Crystal record: LaAg2Pt3 (Cmmm)

LaAg2Pt3 was derived from LaRh2Pt3 (Cmmm; itself a constructed crystal) by replacing Rh by Ag.

How was it computed?
Structure relaxed by r2SCAN in a DFT program. Relaxed separately: the hybrid HSE06.

Computing times, on virtual CPUs of a shared AMD EPYC server
Method | k-points | One run
r2SCAN | 9×9×9 | 78 s on 1 CPU
r2SCAN+SOC | 9×9×9 | 91 s on 2 CPUs
HSE06 | 7×7×7 | 61 s on 6 CPUs
HSEsol | 7×7×7 | 47 s on 6 CPUs
One run is the wall time to compute the 6-atom cell from scratch, at fixed geometry with those k-points, plus any analysis of its bands, orbitals and charges, which differs between methods.

The plasma energy is the unscreened one, from the bands' slopes on the Fermi surface, which was sampled on a fine grid of its own, and not on the k-mesh. It is not the plasmon's energy, which is shifted by transitions between bands. Among metals that have been measured, Drude fits to optical data mostly come within 10% of such values for simple and noble metals. They are up to about 40% lower for transition metals and their compounds, and lower still for strongly correlated ones. The mean over directions is a root mean square. Spin-orbit coupling can matter with Pt: in tests on metals with 5d elements, it lowered the plasma energy by 5% typically and 17% at most. The resistivity is only the part that phonons cause in a perfect, ordered crystal, by the Boltzmann equation with harmonic phonons and no thermal expansion. In tests, half of 74 compounds measured 1.1 to 2 times r2SCAN's value, or 1.2 to 2.1 times PBEsol's, in part from their defects. A quarter measured more, carbides often several times as much, and a few about a third less than was computed. Spin-orbit coupling is left out, and can matter with Pt: in tests with Ta, W, Re, Ir and Pt, leaving it out put the resistivity 4 to 36% low. The mean over directions is the inverse of the mean conductivity, and is near a polycrystal's value. HSE06 tends to make a metal's bands too wide and its moments too large, so a GGA is often nearer to measurement.

Where are the atoms?
The crystal is orthorhombic (Cmmm). Its primitive cell in fractional coordinates:
a, b, c = 5.472, 5.472, 4.561 Å; α, β, γ = 90°, 90°, 120.71°
Ag 0 0.5 0.5
Ag 0.5 0 0.5
La 0 0 0
Pt 0.5 0.5 0.5
Pt 0.6541 0.3459 0
Pt 0.3459 0.6541 0

What does the calculation predict?
Property | r2SCAN | HSE06
Formation energy (eV/atom) | −0.593 | −0.620
Volume per atom (Å³) | 19.57 | 19.62
Resistivity from phonons at 300 K (mean over directions), in μΩ cm | 17.9 | n/a
Drude plasma energy (mean over directions), in eV | 4.46 | n/a

It has no band gap in r2SCAN. It has none in HSE06 or HSEsol either.

What is known of its stability?
At 0 K, r2SCAN finds no imaginary vibration in a supercell of 72 atoms, though the machine-learned potential MACE-MPA-0 finds a vibration that is very soft or unstable.